Relaxed structures from a DFT study of perovskite LaAlO3; (001) film at 0% biaxial strain

They can include metastable forms, forms that only their symmetry keeps from distorting, and reference structures, such as a clean host or a free molecule. Many lattices were held, and may come from another functional. Learned potentials proposed many of the starting structures, and made any amorphous part.

A crystal, started in the perovskite structure (LaAlO3), relaxed in PBEsol while clamped as a (001) film:
{"group": "P-1", "cell": {"a": 5.336, "b": 5.345, "c": 5.345, "alpha": 90.0, "beta": 119.89, "gamma": 119.94}, "sites": [["Al", "1e", 0.5, 0.5, 0], ["Al", "1f", 0.5, 0, 0.5], ["La", "2i", 0.0016, 0.7516, 0.7516], ["O", "2i", 0, 0.2252, 0.7697], ["O", "2i", 0.457, 0.7057, 0.7057], ["O", "2i", 0.4949, 0.771, 0.2239]]}

A crystal, started in the perovskite structure (LaAlO3), relaxed in r2SCAN+rVV10 while clamped as a (001) film:
{"group": "C2/c", "cell": {"a": 9.251, "b": 5.347, "c": 5.347, "beta": 125.15}, "sites": [["Al", "4d", 0.25, 0.25, 0.5], ["La", "4e", 0, 0.25, 0.75], ["O", "4e", 0, 0.2767, 0.25], ["O", "8f", 0.2367, 0.0152, 0.2215]]}

A crystal, started in the perovskite structure (LaAlO3), relaxed in LDA while clamped as a (001) film:
{"group": "P-1", "cell": {"a": 5.293, "b": 5.301, "c": 5.301, "alpha": 90.0, "beta": 119.9, "gamma": 119.94}, "sites": [["Al", "1e", 0.5, 0.5, 0], ["Al", "1f", 0.5, 0, 0.5], ["La", "2i", 0.0011, 0.7511, 0.7511], ["O", "2i", 0, 0.2283, 0.7674], ["O", "2i", 0.462, 0.7104, 0.7104], ["O", "2i", 0.4957, 0.7689, 0.2267]]}
